Relaxed point defects in MgZnSn2As4 (I-4)

Each is one defect in a periodic cell, named by the atoms that it adds and removes. Nearby atoms may have rearranged, and its site needn't be the most stable one. Unless it was free, the lattice is the bulk crystal's, which may come from another functional.

Zn in place of one As atom (As23Mg6Sn12Zn7, charge -2, atomic moments summing to 0.4 μB), loosely relaxed in r2SCAN:
48
Lattice="2.9823 -8.947 -5.948 2.9823 8.947 -5.948 8.947 -2.9823 5.948" pbc="T T T"
Zn 5.719 2.816 -9.016
Zn 6.014 -2.935 -8.943
As 4.591 -4.344 -7.516
As 7.457 -1.601 -7.442
As 4.452 1.514 -7.356
Sn 5.916 -6.019 -5.956
Mg 3.032 -3.011 -5.922
Mg 9.002 -2.975 -5.914
Sn 6.01 -0.039 -5.931
Mg 2.97 3.032 -5.884
Mg 2.998 -8.695 -5.747
As 7.573 -4.532 -4.455
As 7.6 1.448 -4.454
As 13.52 -4.467 -4.416
As 4.423 -1.439 -4.376
As 10.421 -1.436 -4.378
As 4.469 4.571 -4.43
Zn 4.489 -7.196 -4.215
Sn 5.917 -8.942 -3.059
Zn 8.903 -5.983 -2.953
Sn 5.985 -3.055 -2.993
Zn 8.975 0.004 -2.964
Sn 6.039 3.003 -3.008
Sn 11.919 -3.022 -2.914
Zn 3.012 0.024 -2.918
As 4.349 -4.642 -1.654
As 4.493 1.493 -1.561
As 10.42 -10.479 -1.502
As 7.513 -7.46 -1.539
As 10.368 -4.588 -1.483
As 7.507 -1.431 -1.534
As 10.407 1.462 -1.512
As 7.563 4.576 -1.53
As 1.54 -1.274 -1.379
Mg 5.985 -5.955 -0.1
Sn 8.98 -8.89 0.034
Sn 3.082 -2.957 -0.024
Sn 8.958 -2.965 0.016
Mg 5.955 0.008 -0.001
Sn 8.965 3.01 0.025
As 7.374 -4.416 1.506
As 7.387 1.559 1.538
As 10.484 -7.431 1.604
As 4.603 -1.551 1.572
As 10.51 -1.523 1.566
Sn 8.969 -5.846 3.039
Zn 6.034 -2.961 2.975
Sn 8.963 0.051 3.005

Zn in place of one Sn atom (As24Mg6Sn11Zn7, charge -2), relaxed in r2SCAN:
48
Lattice="2.9823 -8.947 -5.948 2.9823 8.947 -5.948 8.947 -2.9823 5.948" pbc="T T T"
Zn 6.02 -3.034 -8.978
Sn 8.947 -0.018 -8.924
Zn 5.97 2.977 -8.891
As 4.535 -4.404 -7.477
As 7.395 -1.573 -7.474
As 4.533 1.558 -7.432
Sn 6 -6.027 -6.004
Mg 2.989 -2.981 -5.952
Mg 9.007 -3.026 -6.012
Mg 14.907 -2.99 -5.941
Sn 6.036 0.029 -5.892
Mg 8.901 2.918 -5.893
Mg 3.018 3.046 -5.893
Sn 5.907 5.929 -5.891
As 7.515 -4.524 -4.453
As 4.403 -7.398 -4.411
As 13.49 -4.549 -4.41
As 10.366 -1.453 -4.417
As 4.403 -1.431 -4.417
As 7.45 1.504 -4.312
As 4.496 4.443 -4.322
Zn 8.942 -5.968 -3.015
Sn 5.956 -2.996 -2.981
Sn 11.954 -2.979 -2.968
Zn 8.925 0.036 -3.031
Zn 5.972 2.974 -2.982
Sn 11.915 2.983 -2.953
Zn 3.021 0.033 -2.92
Zn 8.889 5.933 -2.929
As 4.493 1.509 -1.631
As 7.433 4.454 -1.632
As 10.385 -10.51 -1.541
As 7.508 -7.374 -1.529
As 4.42 -4.539 -1.495
As 10.377 -4.547 -1.539
As 1.555 -1.42 -1.526
As 7.507 -1.418 -1.542
As 10.377 1.405 -1.515
Mg 5.899 0.034 -0.068
Sn 8.906 3.038 -0.057
Sn 8.949 -8.95 -0.001
Sn 8.935 -2.98 0.001
As 10.509 -7.505 1.544
As 7.372 -4.424 1.536
As 4.553 -1.54 1.516
As 10.516 -1.547 1.531
As 7.384 1.538 1.492
Sn 8.948 0.013 2.958

Zn in place of one Sn atom (As24Mg6Sn11Zn7, charge -1, atomic moments summing to 0.6 μB), relaxed in r2SCAN:
48
Lattice="2.9823 -8.947 -5.948 2.9823 8.947 -5.948 8.947 -2.9823 5.948" pbc="T T T"
Mg 5.966 -0.004 -11.889
Zn 6.015 -3.037 -8.957
Sn 8.948 -0.014 -8.919
Zn 5.969 2.981 -8.894
As 4.542 -4.413 -7.48
As 7.396 -1.573 -7.478
As 4.536 1.561 -7.445
Sn 5.997 -6.027 -5.979
Mg 2.987 -2.982 -5.952
Mg 9.005 -3.031 -6.015
Sn 6.027 0.029 -5.891
Sn 11.932 0 -5.941
Mg 8.909 2.926 -5.904
Mg 3.009 3.033 -5.9
Sn 5.919 5.929 -5.891
As 7.524 -4.524 -4.453
As 4.401 -7.399 -4.406
As 13.502 -4.546 -4.409
As 10.361 -1.454 -4.424
As 4.404 -1.433 -4.424
As 7.452 1.515 -4.321
As 4.492 4.437 -4.335
Zn 8.941 -5.97 -3.013
Sn 5.958 -2.996 -2.983
Sn 11.948 -2.982 -2.957
Zn 8.924 0.029 -3.014
Sn 11.919 2.987 -2.955
Zn 3.019 0.021 -2.925
Zn 5.973 2.976 -2.949
Zn 8.896 5.943 -2.936
As 4.472 1.519 -1.649
As 7.456 4.452 -1.645
As 10.378 -10.513 -1.54
As 7.515 -7.377 -1.531
As 10.372 -4.55 -1.542
As 4.42 -4.539 -1.506
As 1.557 -1.421 -1.527
As 7.508 -1.418 -1.547
As 10.366 1.417 -1.523
Mg 5.897 0.041 -0.074
Sn 8.935 -2.983 0.007
Sn 8.907 3.036 -0.03
As 10.512 -7.504 1.542
As 7.37 -4.422 1.533
As 4.555 -1.532 1.51
As 10.512 -1.548 1.531
As 7.38 1.533 1.493
Sn 8.943 0.006 2.968

Sn in place of one Zn atom (As24Mg6Sn13Zn5, charge +2), relaxed in r2SCAN:
48
Lattice="2.9823 -8.947 -5.948 2.9823 8.947 -5.948 8.947 -2.9823 5.948" pbc="T T T"
Zn 5.954 -2.983 -8.936
Sn 8.992 -0.047 -8.871
Sn 5.967 2.979 -8.919
As 4.523 -4.402 -7.504
As 7.392 -1.582 -7.482
As 4.432 1.484 -7.392
Sn 6.002 -5.909 -5.995
Mg 8.947 -2.996 -5.955
Mg 3.046 -2.941 -5.997
Sn 11.902 -0.073 -5.991
Sn 6.018 -0.033 -5.907
Mg 8.992 2.917 -5.902
Sn 5.909 6.001 -5.9
As 4.477 -7.49 -4.504
As 7.543 -4.537 -4.405
As 13.489 -4.543 -4.428
As 4.396 -1.425 -4.405
As 10.344 -1.438 -4.412
As 7.523 1.444 -4.39
As 4.399 4.522 -4.392
Zn 8.976 -5.981 -2.987
Sn 11.881 -3.039 -3.031
Sn 6.015 -2.936 -3.017
Zn 2.983 0.026 -2.983
Zn 8.938 0 -2.97
Sn 5.964 2.985 -2.953
Zn 8.929 5.943 -2.988
Sn 11.881 3.022 -2.93
As 10.382 -10.524 -1.572
As 7.534 -7.381 -1.532
As 10.37 -4.555 -1.522
As 1.559 -1.406 -1.542
As 7.513 -1.406 -1.516
As 4.413 1.415 -1.529
As 10.369 1.417 -1.533
As 7.511 4.549 -1.529
As 4.51 -4.468 -1.437
Mg 11.865 5.924 -0.052
Sn 8.948 -2.977 -0.004
Mg 5.959 0.012 -0.003
Mg 11.882 0.06 0.043
Sn 8.93 2.977 -0.007
As 10.44 -7.428 1.443
As 7.384 -4.411 1.522
As 10.509 -1.552 1.525
As 4.556 -1.543 1.525
As 7.386 1.537 1.524
Sn 8.947 -0.005 2.951

Sn in place of one Mg atom (As48Mg11Sn25Zn12, charge +2), relaxed in r2SCAN:
96
Lattice="-8.947 -8.947 -5.948 8.947 -8.947 -5.948 5.9646 -5.9646 11.8959" pbc="T T T"
As 1.446 -16.317 -10.342
Zn -0.064 -14.879 -8.894
As -1.438 -16.321 -7.456
As 1.446 -13.504 -7.49
Sn 5.938 -11.956 -6.013
Sn 0 -11.938 -5.951
Sn 0.004 -17.888 -5.923
Mg -3 -14.89 -5.939
Mg 2.992 -14.897 -5.935
Mg 2.961 -8.955 -5.945
As 4.397 -19.338 -4.409
As 1.576 -16.45 -4.414
As -1.557 -13.371 -4.421
As 4.427 -13.343 -4.401
As -4.373 -10.487 -4.416
As 1.56 -10.503 -4.421
As 7.508 -10.527 -4.395
As -1.548 -7.4 -4.414
As 4.377 -7.4 -4.414
Zn 2.998 -17.882 -2.973
Sn 0.007 -14.908 -2.972
Sn 5.978 -14.918 -2.968
Zn -2.959 -11.938 -2.973
Zn 2.977 -11.925 -2.974
Sn 0.009 -8.951 -2.972
Zn -2.983 -5.99 -2.985
Zn 2.968 -5.954 -2.966
Zn 9.017 -11.966 -2.95
Sn -5.934 -9 -2.937
Sn 5.941 -8.893 -2.94
As 1.574 -19.328 -1.546
As 4.417 -16.463 -1.527
As -4.413 -13.347 -1.542
As 1.547 -13.341 -1.537
As 7.513 -13.337 -1.537
As -1.542 -10.509 -1.535
As 4.433 -10.517 -1.541
As 10.384 -10.516 -1.508
As -4.429 -7.378 -1.53
As 1.556 -7.389 -1.536
As -1.537 -4.574 -1.539
As 4.403 -4.521 -1.542
Mg 0.019 -17.899 -0.011
Mg 5.964 -17.867 -0.001
Sn 2.975 -14.898 0.003
Sn 8.967 -14.902 -0.005
Mg 0.015 -11.916 -0.014
Mg 5.975 -11.927 0.003
Sn -2.982 -8.957 -0.002
Sn 2.992 -8.946 -0.001
Mg 0.008 -5.993 -0.002
Sn 2.962 -20.845 0.062
Sn 3.006 -3.01 0.065
As 4.548 -19.407 1.537
As 1.412 -16.351 1.533
As 7.38 -16.319 1.523
As -1.414 -13.478 1.502
As 4.551 -13.475 1.525
As 10.521 -13.469 1.544
As 1.431 -10.385 1.525
As 7.386 -10.383 1.539
As -1.425 -7.517 1.526
As 4.557 -7.514 1.525
As 1.422 -4.453 1.535
Zn 11.901 -14.978 2.943
Zn 0.029 -14.851 2.941
Sn -2.924 -11.903 2.94
Sn 2.983 -17.862 2.993
Sn 8.92 -17.891 2.95
Zn 5.962 -14.899 2.981
Sn 3.008 -11.912 2.961
Sn 8.943 -11.936 2.982
Zn 0.016 -8.941 2.954
Zn 5.972 -8.942 2.977
Sn 3.002 -5.988 2.987
As -1.401 -16.351 4.393
As 4.539 -16.322 4.423
As 10.465 -16.33 4.406
As 1.469 -13.497 4.402
As 7.403 -13.489 4.425
As 13.335 -13.467 4.389
As 4.534 -10.353 4.418
As -1.436 -10.339 4.411
As 1.439 -7.534 4.417
As 7.419 -7.535 4.413
Sn 0.032 -11.912 5.878
Sn 5.963 -11.921 5.947
Mg 2.963 -8.973 5.943
Sn 5.97 -5.971 5.922
Mg 3.007 -14.9 5.95
Mg 2.998 -3.002 5.956
As 1.541 -10.521 7.49
As 7.537 -10.478 7.477
As 4.396 -7.404 7.453
Sn 5.917 -8.971 8.889
Sn 5.964 -5.963 11.895

Mg in place of one Sn atom (As48Mg13Sn23Zn12, charge -2), relaxed in r2SCAN:
96
Lattice="-8.947 -8.947 -5.948 8.947 -8.947 -5.948 5.9646 -5.9646 11.8959" pbc="T T T"
As 1.4 -16.339 -10.353
Zn -0.009 -14.9 -8.887
As -1.425 -16.322 -7.436
As 1.431 -13.485 -7.441
Mg -2.986 -8.952 -5.951
Sn 0.064 -17.873 -5.909
Mg 2.952 -14.977 -5.912
Mg -2.957 -14.839 -5.913
Sn -0.068 -11.948 -5.907
Sn 5.949 -11.94 -5.936
Mg 2.976 -8.95 -5.924
Mg 8.943 -8.949 -5.944
As 4.418 -19.349 -4.412
As 1.541 -16.449 -4.38
As -1.541 -13.376 -4.376
As 4.377 -13.366 -4.409
As -4.418 -10.483 -4.413
As 1.559 -10.505 -4.42
As 7.519 -10.492 -4.418
As -1.558 -7.408 -4.417
As 4.414 -7.403 -4.409
Zn 2.975 -17.869 -3.034
Mg 0.002 -14.913 -2.97
Sn 5.941 -14.924 -2.97
Zn -2.972 -11.961 -3.021
Zn 8.944 -11.939 -2.984
Sn 0.002 -8.971 -2.969
Sn -5.98 -8.95 -2.969
Zn -2.983 -5.973 -2.976
Zn 2.977 -5.97 -2.973
Zn 2.96 -11.937 -2.913
Sn 5.99 -8.925 -2.941
As 1.538 -13.369 -1.565
As 1.55 -19.285 -1.534
As 4.406 -16.476 -1.519
As -4.413 -13.354 -1.517
As 7.499 -13.354 -1.537
As -1.546 -10.537 -1.532
As 4.43 -10.49 -1.532
As 10.371 -10.527 -1.541
As -4.419 -7.385 -1.536
As 1.541 -7.393 -1.529
As -1.549 -4.548 -1.528
As 4.416 -4.544 -1.548
Sn 2.976 -20.859 -0.004
Mg 5.954 -17.892 -0.002
Sn 8.946 -14.909 0.002
Sn 2.959 -14.847 -0.03
Mg 0.066 -11.961 -0.03
Mg 5.965 -11.92 0.006
Sn -2.978 -8.963 -0.009
Sn 2.987 -8.943 0.018
Mg -0.003 -5.975 0
Sn 2.983 -2.983 -0.004
As 4.543 -19.436 1.541
As 1.422 -16.348 1.498
As 7.381 -16.348 1.536
As -1.417 -13.497 1.492
As 4.556 -13.474 1.535
As 10.5 -13.465 1.537
As 1.408 -10.377 1.546
As 7.385 -10.375 1.521
As -1.428 -7.513 1.533
As 4.567 -7.51 1.531
As 1.421 -4.431 1.523
Zn -0.007 -14.93 2.944
Sn -2.962 -11.961 2.95
Sn 2.977 -17.867 2.968
Sn 8.93 -17.905 2.995
Zn 5.967 -14.897 2.981
Zn 11.914 -14.91 2.982
Sn 2.975 -11.944 2.973
Sn 8.941 -11.901 2.981
Zn -0.004 -8.942 2.988
Zn 5.992 -8.938 3.021
Sn 3.006 -5.959 2.974
As -1.444 -16.332 4.413
As 4.536 -16.314 4.409
As 10.479 -16.33 4.428
As 1.422 -13.511 4.41
As 7.418 -13.488 4.426
As 13.365 -13.491 4.421
As -1.448 -10.377 4.418
As 4.509 -10.378 4.41
As 1.445 -7.519 4.419
As 7.413 -7.514 4.381
Sn -0.007 -11.943 5.949
Sn 5.96 -11.926 5.944
Mg 8.883 -8.921 5.916
Sn 5.986 -6.037 5.91
Mg 2.986 -2.986 5.94
Mg 2.982 -8.951 5.957
As 1.552 -10.497 7.482
As 7.525 -10.501 7.486
As 4.381 -7.392 7.493
Sn 5.953 -8.945 8.917
